Relaxed structures from a DFT study of Sn on C's site at the coherent twin boundary on (111) in C (Fd-3m)

They can include metastable forms and reference structures, such as a clean host or a free molecule. Learned potentials proposed many of the starting structures, and made any amorphous part.

A guest at one site (C431Sn), relaxed in r2SCAN:
432
Lattice="7.5515 -4.3599 0 0 8.7197 0 0 0 37.0507" pbc="T T T"
C 3.791 -2.189 1.517
C 6.278 -2.102 1.533
Sn 0.001 0 1.502
C 2.593 -0.026 1.533
C 5.035 0 1.52
C 6.234 2.128 1.533
C 3.761 2.171 1.517
C 1.275 2.257 1.533
C 4.96 4.334 1.533
C 0.001 4.377 1.517
C 2.518 4.36 1.52
C 1.319 6.487 1.533
C 5.034 -2.906 2.044
C 3.827 -0.734 2.033
C 6.274 -0.679 2.033
C 5.003 1.413 2.033
C 2.518 1.454 2.044
C 3.725 3.626 2.033
C 1.278 3.681 2.033
C 0.001 5.812 2.044
C 2.55 5.772 2.033
C 1.53 -0.883 2.151
C 0.001 1.766 2.151
C 6.023 3.477 2.151
C 5.032 -2.905 3.592
C 1.318 -0.761 3.637
C 3.79 -0.732 3.599
C 6.291 -0.712 3.599
C 5.023 1.443 3.599
C 0.001 1.521 3.637
C 2.521 1.455 3.592
C 1.262 3.648 3.599
C 3.762 3.628 3.599
C 6.235 3.599 3.637
C 0.001 5.81 3.592
C 2.529 5.803 3.599
C 6.283 -3.627 4.11
C 5.04 -1.451 4.112
C 1.269 0.732 4.11
C 3.776 0.721 4.112
C 6.289 0.73 4.112
C 2.512 2.909 4.112
C 1.264 5.09 4.112
C 3.777 5.081 4.112
C 0.001 7.254 4.11
C 2.547 -1.471 4.154
C 0.001 2.941 4.154
C 5.005 2.889 4.154
C 6.291 -3.632 5.652
C 2.536 -1.464 5.675
C 5.038 -1.454 5.656
C 1.261 0.728 5.652
C 3.774 0.724 5.656
C 6.292 0.73 5.656
C 0.001 2.927 5.675
C 2.514 2.906 5.656
C 5.017 2.896 5.675
C 1.26 5.09 5.656
C 3.778 5.084 5.656
C 0.001 7.264 5.652
C 3.785 -2.185 6.18
C 6.294 -2.176 6.172
C 0.001 0 6.161
C 2.521 -0.003 6.172
C 5.035 0 6.168
C 1.258 2.184 6.172
C 3.768 2.175 6.18
C 6.29 2.178 6.172
C 0.001 4.37 6.18
C 2.518 4.36 6.168
C 5.032 4.357 6.172
C 1.263 6.538 6.172
C 3.782 -2.183 7.712
C 6.293 -2.18 7.708
C 0.001 0 7.703
C 2.518 0 7.708
C 5.035 0 7.707
C 1.259 2.18 7.708
C 3.771 2.177 7.712
C 6.293 2.18 7.708
C 0.001 4.366 7.712
C 2.518 4.36 7.707
C 5.035 4.36 7.708
C 1.259 6.54 7.708
C 5.037 -2.908 8.227
C 1.259 -0.727 8.222
C 3.777 -0.728 8.224
C 6.294 -0.725 8.224
C 0.001 1.453 8.222
C 2.516 1.452 8.227
C 5.034 1.453 8.224
C 1.259 3.634 8.224
C 3.775 3.632 8.224
C 6.293 3.633 8.222
C 0.001 5.815 8.227
C 2.519 5.812 8.224
C 5.036 -2.907 9.787
C 1.259 -0.727 9.785
C 3.777 -0.727 9.786
C 6.293 -0.727 9.786
C 0.001 1.453 9.785
C 2.517 1.453 9.787
C 5.035 1.453 9.786
C 1.259 3.633 9.786
C 3.776 3.633 9.786
C 6.294 3.633 9.785
C 0.001 5.814 9.787
C 2.518 5.813 9.786
C 3.777 -2.18 10.302
C 6.294 -2.18 10.302
C 0.001 0 10.301
C 2.517 0 10.302
C 5.035 0 10.302
C 1.259 2.18 10.302
C 3.776 2.18 10.302
C 6.293 2.18 10.302
C 0.001 4.36 10.302
C 2.518 4.36 10.302
C 5.035 4.359 10.302
C 1.259 6.54 10.302
C 3.776 -2.18 11.838
C 6.294 -2.18 11.838
C 0.001 0 11.838
C 2.518 0 11.838
C 5.035 0 11.838
C 1.259 2.18 11.838
C 3.776 2.18 11.838
C 6.293 2.18 11.838
C 0.001 4.36 11.838
C 2.518 4.36 11.838
C 5.035 4.359 11.838
C 1.259 6.54 11.838
C 6.294 -3.633 12.351
C 2.518 -1.453 12.351
C 5.035 -1.453 12.351
C 1.259 0.726 12.351
C 3.776 0.726 12.351
C 6.293 0.727 12.351
C 0.001 2.906 12.351
C 2.518 2.906 12.351
C 5.035 2.906 12.351
C 1.259 5.086 12.351
C 3.776 5.086 12.351
C 0.001 7.266 12.351
C 6.293 -3.633 13.888
C 2.518 -1.453 13.888
C 5.035 -1.453 13.888
C 1.259 0.726 13.888
C 3.776 0.726 13.888
C 6.293 0.727 13.888
C 0.001 2.906 13.888
C 2.518 2.906 13.888
C 5.035 2.906 13.888
C 1.259 5.086 13.888
C 3.776 5.086 13.888
C 0.001 7.266 13.888
C 5.035 -2.907 14.4
C 1.259 -0.727 14.4
C 3.776 -0.727 14.4
C 6.293 -0.727 14.4
C 0.001 1.453 14.4
C 2.518 1.453 14.4
C 5.035 1.453 14.4
C 1.259 3.633 14.4
C 3.776 3.633 14.4
C 6.293 3.633 14.4
C 0.001 5.813 14.4
C 2.518 5.813 14.4
C 5.035 -2.907 15.938
C 1.259 -0.727 15.938
C 3.776 -0.727 15.938
C 6.293 -0.727 15.938
C 0.001 1.453 15.938
C 2.518 1.453 15.938
C 5.035 1.453 15.938
C 1.259 3.633 15.938
C 3.776 3.633 15.938
C 6.293 3.633 15.938
C 0.001 5.813 15.938
C 2.518 5.813 15.938
C 3.776 -2.18 16.45
C 6.293 -2.18 16.45
C 0.001 0 16.45
C 2.518 0 16.45
C 5.035 0 16.45
C 1.259 2.18 16.45
C 3.776 2.18 16.45
C 6.293 2.18 16.45
C 0.001 4.36 16.45
C 2.518 4.36 16.45
C 5.035 4.36 16.45
C 1.259 6.54 16.45
C 3.776 -2.18 17.988
C 6.293 -2.18 17.988
C 0.001 0 17.988
C 2.518 0 17.988
C 5.035 0 17.988
C 1.259 2.18 17.988
C 3.776 2.18 17.988
C 6.293 2.18 17.988
C 0.001 4.36 17.988
C 2.518 4.36 17.988
C 5.035 4.36 17.988
C 1.259 6.54 17.988
C 6.293 -3.633 18.5
C 2.518 -1.453 18.5
C 5.035 -1.453 18.5
C 1.259 0.726 18.5
C 3.776 0.726 18.5
C 6.293 0.726 18.5
C 0.001 2.906 18.5
C 2.518 2.906 18.5
C 5.035 2.906 18.5
C 1.259 5.086 18.5
C 3.776 5.086 18.5
C 0.001 7.266 18.5
C 6.293 -3.633 20.038
C 2.518 -1.453 20.038
C 5.035 -1.453 20.038
C 1.259 0.726 20.038
C 3.776 0.726 20.038
C 6.293 0.726 20.038
C 0.001 2.906 20.038
C 2.518 2.906 20.038
C 5.035 2.906 20.038
C 1.259 5.086 20.038
C 3.776 5.086 20.038
C 0.001 7.266 20.038
C 5.035 -2.907 20.55
C 1.259 -0.727 20.55
C 3.776 -0.727 20.55
C 6.293 -0.727 20.55
C 0.001 1.453 20.55
C 2.518 1.453 20.55
C 5.035 1.453 20.55
C 1.259 3.633 20.55
C 3.776 3.633 20.55
C 6.293 3.633 20.55
C 0.001 5.813 20.55
C 2.518 5.813 20.55
C 5.035 -2.907 22.088
C 1.259 -0.727 22.088
C 3.776 -0.727 22.088
C 6.293 -0.727 22.088
C 0.001 1.453 22.088
C 2.518 1.453 22.088
C 5.035 1.453 22.088
C 1.259 3.633 22.088
C 3.776 3.633 22.088
C 6.293 3.633 22.088
C 0.001 5.813 22.088
C 2.518 5.813 22.088
C 3.776 -2.18 22.6
C 6.293 -2.18 22.6
C 0.001 0 22.6
C 2.518 0 22.6
C 5.035 0 22.6
C 1.259 2.18 22.6
C 3.776 2.18 22.6
C 6.293 2.18 22.6
C 0.001 4.36 22.6
C 2.518 4.36 22.6
C 5.035 4.36 22.6
C 1.259 6.54 22.6
C 3.776 -2.18 24.137
C 6.293 -2.18 24.137
C 0.001 0 24.137
C 2.518 0 24.137
C 5.035 0 24.137
C 1.259 2.18 24.137
C 3.776 2.18 24.137
C 6.293 2.18 24.137
C 0.001 4.36 24.137
C 2.518 4.36 24.137
C 5.035 4.36 24.137
C 1.259 6.54 24.137
C 6.293 -3.633 24.65
C 2.518 -1.453 24.65
C 5.035 -1.453 24.65
C 1.259 0.726 24.65
C 3.776 0.726 24.65
C 6.293 0.726 24.65
C 0.001 2.906 24.65
C 2.518 2.906 24.65
C 5.035 2.906 24.65
C 1.259 5.086 24.65
C 3.776 5.086 24.65
C 0.001 7.266 24.65
C 6.293 -3.633 26.186
C 2.518 -1.453 26.186
C 5.035 -1.453 26.186
C 1.259 0.726 26.186
C 3.776 0.727 26.186
C 6.293 0.726 26.186
C 0.001 2.906 26.186
C 2.518 2.906 26.186
C 5.035 2.906 26.186
C 1.259 5.086 26.186
C 3.776 5.086 26.186
C 0.001 7.266 26.186
C 5.035 -2.907 26.702
C 1.259 -0.727 26.702
C 3.776 -0.727 26.702
C 6.293 -0.727 26.702
C 0.001 1.453 26.702
C 2.518 1.453 26.702
C 5.035 1.453 26.702
C 1.259 3.633 26.702
C 3.776 3.633 26.702
C 6.294 3.633 26.702
C 0.001 5.813 26.702
C 2.518 5.813 26.702
C 5.035 -2.907 28.264
C 1.259 -0.727 28.264
C 3.776 -0.727 28.263
C 6.293 -0.727 28.263
C 0.001 1.453 28.264
C 2.518 1.453 28.264
C 5.035 1.453 28.263
C 1.259 3.633 28.263
C 3.776 3.633 28.263
C 6.294 3.633 28.264
C 0.001 5.813 28.264
C 2.517 5.813 28.263
C 6.293 -3.633 28.78
C 2.517 -1.453 28.779
C 5.034 -1.453 28.78
C 1.259 0.726 28.78
C 3.777 0.727 28.78
C 6.293 0.726 28.78
C 0.001 2.906 28.779
C 2.518 2.907 28.78
C 5.035 2.907 28.779
C 1.259 5.086 28.78
C 3.776 5.086 28.78
C 0.001 7.266 28.78
C 6.293 -3.633 30.317
C 2.517 -1.453 30.314
C 5.034 -1.453 30.316
C 1.26 0.727 30.317
C 3.777 0.727 30.316
C 6.293 0.725 30.316
C 0.001 2.906 30.314
C 2.519 2.907 30.316
C 5.035 2.907 30.314
C 1.259 5.085 30.316
C 3.775 5.087 30.316
C 0.001 7.266 30.317
C 3.773 -2.179 30.827
C 6.293 -2.179 30.828
C 0.001 0 30.83
C 2.519 0 30.828
C 5.035 0 30.83
C 1.26 2.181 30.828
C 3.779 2.181 30.827
C 6.293 2.179 30.828
C 0.001 4.356 30.827
C 2.518 4.36 30.83
C 5.034 4.36 30.828
C 1.26 6.538 30.828
C 3.772 -2.178 32.363
C 6.291 -2.178 32.365
C 0.001 0 32.368
C 2.521 0.001 32.365
C 5.035 0 32.37
C 1.262 2.182 32.365
C 3.78 2.182 32.363
C 6.293 2.176 32.365
C 0.001 4.355 32.363
C 2.518 4.36 32.37
C 5.032 4.361 32.365
C 1.26 6.536 32.365
C 5.025 -2.901 32.871
C 1.263 -0.729 32.876
C 3.776 -0.726 32.882
C 6.293 -0.727 32.882
C 0.001 1.458 32.876
C 2.527 1.459 32.871
C 5.036 1.453 32.882
C 1.26 3.633 32.882
C 3.776 3.634 32.882
C 6.29 3.631 32.876
C 0.001 5.802 32.871
C 2.517 5.813 32.882
C 5.02 -2.898 34.401
C 1.267 -0.731 34.41
C 3.777 -0.726 34.427
C 6.292 -0.727 34.427
C 0.001 1.462 34.41
C 2.532 1.462 34.401
C 5.035 1.452 34.427
C 1.261 3.633 34.427
C 3.775 3.634 34.427
C 6.285 3.628 34.41
C 0.001 5.796 34.401
C 2.517 5.812 34.427
C 6.262 -3.615 34.895
C 2.522 -1.456 34.94
C 5.033 -1.452 34.939
C 1.291 0.745 34.895
C 3.779 0.727 34.939
C 6.293 0.724 34.939
C 0.001 2.911 34.94
C 2.52 2.908 34.939
C 5.031 2.904 34.94
C 1.26 5.084 34.939
C 3.774 5.087 34.939
C 0.001 7.23 34.895
C 6.272 -3.621 36.409
C 1.281 0.739 36.409
C 0.001 7.241 36.409
C 2.526 -1.458 36.49
C 5.036 -1.452 36.491
C 3.776 0.725 36.491
C 6.292 0.727 36.491
C 0.001 2.915 36.49
C 2.516 2.908 36.491
C 5.027 2.902 36.49
C 1.261 5.087 36.491
C 3.776 5.084 36.491
C 0.001 0 36.669
C 3.785 -2.185 37.012
C 6.297 -2.168 37.003
C 2.526 -0.009 37.003
C 5.035 0 37.01
C 1.255 2.192 37.003
C 3.768 2.175 37.012
C 6.281 2.177 37.003
C 0.001 4.369 37.012
C 2.518 4.36 37.01
C 5.026 4.351 37.003
C 1.271 6.537 37.003

A guest at one site (C431Sn), relaxed in r2SCAN:
432
Lattice="7.5515 -4.3599 0 0 8.7197 0 0 0 37.0507" pbc="T T T"
C 3.768 -2.175 1.524
C 6.281 -2.177 1.532
C 2.526 0.009 1.532
C 5.035 0 1.525
C 1.271 2.183 1.532
C 3.785 2.185 1.524
C 6.297 2.168 1.532
C 0 4.35 1.524
C 2.518 4.36 1.525
C 5.026 4.369 1.532
C 1.255 6.528 1.532
C 0 0 1.867
C 5.027 -2.902 2.045
C 3.776 -0.725 2.045
C 6.292 -0.727 2.045
C 2.525 1.458 2.045
C 5.036 1.452 2.045
C 1.261 3.632 2.045
C 3.776 3.635 2.045
C 0 5.804 2.045
C 2.516 5.812 2.045
C 1.281 -0.739 2.127
C 0 1.478 2.127
C 6.272 3.621 2.127
C 5.031 -2.904 3.596
C 1.291 -0.745 3.641
C 3.779 -0.728 3.597
C 6.293 -0.724 3.597
C 0 1.49 3.641
C 2.521 1.456 3.596
C 5.033 1.452 3.597
C 1.259 3.636 3.597
C 3.774 3.632 3.597
C 6.262 3.615 3.641
C 0 5.809 3.596
C 2.52 5.811 3.597
C 6.285 -3.629 4.126
C 2.532 -1.462 4.135
C 5.035 -1.452 4.109
C 1.267 0.731 4.126
C 3.777 0.725 4.109
C 6.292 0.726 4.109
C 0 2.924 4.135
C 2.517 2.908 4.109
C 5.02 2.898 4.135
C 1.261 5.086 4.109
C 3.775 5.085 4.109
C 0 7.257 4.126
C 6.29 -3.631 5.659
C 2.527 -1.459 5.665
C 5.035 -1.453 5.653
C 1.263 0.729 5.659
C 3.776 0.726 5.653
C 6.293 0.727 5.653
C 0 2.918 5.665
C 2.517 2.907 5.653
C 5.025 2.901 5.665
C 1.26 5.087 5.653
C 3.776 5.086 5.653
C 0 7.262 5.659
C 3.78 -2.182 6.173
C 6.293 -2.177 6.171
C 0 0 6.167
C 2.521 -0.001 6.171
C 5.035 0 6.166
C 1.26 2.183 6.171
C 3.772 2.178 6.173
C 6.291 2.178 6.171
C 0 4.365 6.173
C 2.518 4.36 6.166
C 5.032 4.359 6.171
C 1.262 6.538 6.171
C 3.779 -2.182 7.708
C 6.293 -2.179 7.707
C 0 0 7.705
C 2.519 0 7.707
C 5.035 0 7.705
C 1.259 2.181 7.707
C 3.773 2.178 7.708
C 6.292 2.179 7.707
C 0 4.363 7.708
C 2.518 4.36 7.705
C 5.033 4.36 7.707
C 1.26 6.539 7.707
C 5.035 -2.907 8.224
C 1.26 -0.727 8.221
C 3.777 -0.727 8.222
C 6.293 -0.725 8.222
C 0 1.454 8.221
C 2.517 1.453 8.224
C 5.034 1.453 8.222
C 1.259 3.634 8.222
C 3.775 3.633 8.222
C 6.293 3.633 8.221
C 0 5.814 8.224
C 2.519 5.813 8.222
C 5.035 -2.907 9.785
C 1.259 -0.727 9.783
C 3.777 -0.727 9.784
C 6.293 -0.726 9.784
C 0 1.453 9.783
C 2.517 1.453 9.785
C 5.034 1.453 9.784
C 1.259 3.634 9.784
C 3.776 3.633 9.784
C 6.293 3.633 9.783
C 0 5.814 9.785
C 2.518 5.813 9.784
C 3.776 -2.18 10.3
C 6.293 -2.18 10.3
C 0 0 10.299
C 2.518 0 10.3
C 5.035 0 10.3
C 1.259 2.18 10.3
C 3.776 2.18 10.3
C 6.293 2.18 10.3
C 0 4.36 10.3
C 2.518 4.36 10.3
C 5.035 4.36 10.3
C 1.259 6.54 10.3
C 3.776 -2.18 11.836
C 6.293 -2.18 11.836
C 0 0 11.836
C 2.518 0 11.836
C 5.035 0 11.836
C 1.259 2.18 11.836
C 3.776 2.18 11.836
C 6.293 2.18 11.836
C 0 4.36 11.836
C 2.518 4.36 11.836
C 5.035 4.36 11.836
C 1.259 6.54 11.836
C 6.293 -3.633 12.348
C 2.518 -1.453 12.349
C 5.035 -1.453 12.349
C 1.259 0.727 12.348
C 3.776 0.727 12.349
C 6.293 0.727 12.349
C 0 2.907 12.349
C 2.518 2.907 12.349
C 5.035 2.907 12.349
C 1.259 5.087 12.349
C 3.776 5.086 12.349
C 0 7.266 12.348
C 6.293 -3.633 13.886
C 2.518 -1.453 13.886
C 5.035 -1.453 13.886
C 1.259 0.727 13.886
C 3.776 0.727 13.886
C 6.293 0.727 13.886
C 0 2.907 13.886
C 2.518 2.907 13.886
C 5.035 2.907 13.886
C 1.259 5.087 13.886
C 3.776 5.087 13.886
C 0 7.266 13.886
C 5.035 -2.907 14.398
C 1.259 -0.727 14.398
C 3.776 -0.727 14.398
C 6.293 -0.727 14.398
C 0 1.453 14.398
C 2.518 1.453 14.398
C 5.035 1.453 14.398
C 1.259 3.633 14.398
C 3.776 3.633 14.398
C 6.293 3.633 14.398
C 0 5.813 14.398
C 2.518 5.813 14.398
C 5.035 -2.907 15.936
C 1.259 -0.727 15.936
C 3.776 -0.727 15.936
C 6.293 -0.727 15.936
C 0 1.453 15.936
C 2.518 1.453 15.936
C 5.035 1.453 15.936
C 1.259 3.633 15.936
C 3.776 3.633 15.936
C 6.293 3.633 15.936
C 0 5.813 15.936
C 2.518 5.813 15.936
C 3.776 -2.18 16.448
C 6.293 -2.18 16.448
C 0 0 16.448
C 2.518 0 16.448
C 5.035 0 16.448
C 1.259 2.18 16.448
C 3.776 2.18 16.448
C 6.293 2.18 16.448
C 0 4.36 16.448
C 2.518 4.36 16.448
C 5.035 4.36 16.448
C 1.259 6.54 16.448
C 3.776 -2.18 17.986
C 6.293 -2.18 17.986
C 0 0 17.986
C 2.518 0 17.986
C 5.035 0 17.986
C 1.259 2.18 17.986
C 3.776 2.18 17.986
C 6.293 2.18 17.986
C 0 4.36 17.986
C 2.518 4.36 17.986
C 5.035 4.36 17.986
C 1.259 6.54 17.986
C 6.293 -3.633 18.498
C 2.518 -1.453 18.498
C 5.035 -1.453 18.498
C 1.259 0.727 18.498
C 3.776 0.727 18.498
C 6.293 0.727 18.498
C 0 2.907 18.498
C 2.518 2.907 18.498
C 5.035 2.907 18.498
C 1.259 5.087 18.498
C 3.776 5.087 18.498
C 0 7.266 18.498
C 6.293 -3.633 20.036
C 2.518 -1.453 20.036
C 5.035 -1.453 20.036
C 1.259 0.727 20.036
C 3.776 0.727 20.036
C 6.293 0.727 20.036
C 0 2.907 20.036
C 2.518 2.907 20.036
C 5.035 2.907 20.036
C 1.259 5.087 20.036
C 3.776 5.087 20.036
C 0 7.266 20.036
C 5.035 -2.907 20.548
C 1.259 -0.727 20.548
C 3.776 -0.727 20.548
C 6.293 -0.727 20.548
C 0 1.453 20.548
C 2.518 1.453 20.548
C 5.035 1.453 20.548
C 1.259 3.633 20.548
C 3.776 3.633 20.548
C 6.293 3.633 20.548
C 0 5.813 20.548
C 2.518 5.813 20.548
C 5.035 -2.907 22.085
C 1.259 -0.727 22.085
C 3.776 -0.727 22.085
C 6.293 -0.727 22.085
C 0 1.453 22.085
C 2.518 1.453 22.085
C 5.035 1.453 22.085
C 1.259 3.633 22.085
C 3.776 3.633 22.085
C 6.293 3.633 22.085
C 0 5.813 22.085
C 2.518 5.813 22.085
C 3.776 -2.18 22.598
C 6.293 -2.18 22.598
C 0 0 22.598
C 2.518 0 22.598
C 5.035 0 22.598
C 1.259 2.18 22.598
C 3.776 2.18 22.598
C 6.293 2.18 22.598
C 0 4.36 22.598
C 2.518 4.36 22.598
C 5.035 4.36 22.598
C 1.259 6.54 22.598
C 3.776 -2.18 24.135
C 6.293 -2.18 24.135
C 0 0 24.135
C 2.518 0 24.135
C 5.035 0 24.135
C 1.259 2.18 24.135
C 3.776 2.18 24.135
C 6.293 2.18 24.135
C 0 4.36 24.135
C 2.518 4.36 24.135
C 5.035 4.36 24.135
C 1.259 6.54 24.135
C 6.293 -3.633 24.648
C 2.518 -1.453 24.648
C 5.035 -1.453 24.648
C 1.259 0.727 24.648
C 3.776 0.727 24.648
C 6.293 0.727 24.648
C 0 2.907 24.648
C 2.518 2.907 24.648
C 5.035 2.907 24.648
C 1.259 5.087 24.648
C 3.776 5.087 24.648
C 0 7.266 24.648
C 6.293 -3.633 26.184
C 2.517 -1.453 26.184
C 5.035 -1.453 26.184
C 1.259 0.727 26.184
C 3.776 0.727 26.184
C 6.293 0.727 26.184
C 0 2.906 26.184
C 2.518 2.907 26.184
C 5.035 2.907 26.184
C 1.259 5.087 26.184
C 3.776 5.087 26.184
C 0 7.266 26.184
C 5.035 -2.907 26.7
C 1.259 -0.726 26.7
C 3.776 -0.727 26.7
C 6.293 -0.727 26.7
C 0 1.453 26.7
C 2.517 1.453 26.7
C 5.035 1.453 26.7
C 1.259 3.633 26.7
C 3.776 3.633 26.7
C 6.294 3.633 26.7
C 0 5.813 26.7
C 2.518 5.813 26.7
C 5.035 -2.907 28.262
C 1.259 -0.726 28.261
C 3.776 -0.726 28.261
C 6.293 -0.727 28.261
C 0 1.453 28.261
C 2.518 1.453 28.262
C 5.035 1.453 28.261
C 1.259 3.633 28.261
C 3.776 3.633 28.261
C 6.294 3.633 28.261
C 0 5.813 28.262
C 2.517 5.813 28.261
C 6.294 -3.633 28.778
C 2.516 -1.453 28.776
C 5.035 -1.453 28.778
C 1.259 0.726 28.778
C 3.777 0.727 28.778
C 6.293 0.726 28.778
C 0 2.905 28.776
C 2.518 2.907 28.778
C 5.036 2.907 28.776
C 1.259 5.086 28.778
C 3.776 5.087 28.778
C 0 7.267 28.778
C 6.293 -3.633 30.316
C 2.516 -1.452 30.311
C 5.034 -1.453 30.314
C 1.259 0.727 30.316
C 3.777 0.727 30.314
C 6.293 0.725 30.314
C 0 2.904 30.311
C 2.519 2.907 30.314
C 5.037 2.908 30.311
C 1.259 5.085 30.314
C 3.775 5.087 30.314
C 0 7.267 30.316
C 3.771 -2.177 30.822
C 6.293 -2.18 30.826
C 0 0 30.832
C 2.518 0 30.826
C 5.035 0 30.828
C 1.259 2.18 30.826
C 3.781 2.183 30.822
C 6.293 2.18 30.826
C 0 4.354 30.822
C 2.518 4.36 30.828
C 5.035 4.36 30.826
C 1.259 6.54 30.826
C 3.768 -2.175 32.356
C 6.29 -2.179 32.364
C 0 0 32.375
C 2.521 0.003 32.364
C 5.035 0 32.368
C 1.263 2.181 32.364
C 3.785 2.185 32.356
C 6.294 2.176 32.364
C 0 4.35 32.356
C 2.518 4.36 32.368
C 5.032 4.363 32.364
C 1.258 6.536 32.364
C 5.017 -2.896 32.861
C 1.261 -0.728 32.884
C 3.774 -0.724 32.879
C 6.292 -0.73 32.879
C 0 1.456 32.884
C 2.536 1.464 32.861
C 5.038 1.454 32.879
C 1.26 3.63 32.879
C 3.778 3.636 32.879
C 6.291 3.632 32.884
C 0 5.792 32.861
C 2.514 5.814 32.879
C 5.005 -2.889 34.381
C 1.269 -0.733 34.426
C 3.776 -0.721 34.424
C 6.289 -0.73 34.424
C 0 1.465 34.426
C 2.547 1.47 34.381
C 5.04 1.451 34.424
C 1.264 3.63 34.424
C 3.777 3.639 34.424
C 6.283 3.627 34.426
C 0 5.779 34.381
C 2.512 5.811 34.424
C 6.235 -3.599 34.899
C 2.52 -1.455 34.944
C 5.023 -1.444 34.937
C 3.79 0.732 34.937
C 6.291 0.712 34.937
C 1.318 0.761 34.899
C 0 2.91 34.944
C 2.529 2.916 34.937
C 5.032 2.905 34.944
C 1.262 5.072 34.937
C 3.762 5.092 34.937
C 0 7.199 34.899
C 6.023 -3.477 36.385
C 1.53 0.883 36.385
C 0 6.954 36.385
C 2.518 -1.454 36.492
C 5.003 -1.413 36.503
C 3.827 0.734 36.503
C 6.274 0.679 36.503
C 0 2.907 36.492
C 2.55 2.947 36.503
C 5.034 2.906 36.492
C 1.278 5.039 36.503
C 3.725 5.094 36.503
C 3.761 -2.171 37.019
C 6.234 -2.128 37.002
Sn 0 0 37.034
C 2.593 0.025 37.002
C 5.035 0 37.016
C 6.278 2.102 37.002
C 1.319 2.232 37.002
C 3.791 2.188 37.019
C 0 4.343 37.019
C 2.518 4.36 37.016
C 4.96 4.385 37.002
C 1.274 6.462 37.002
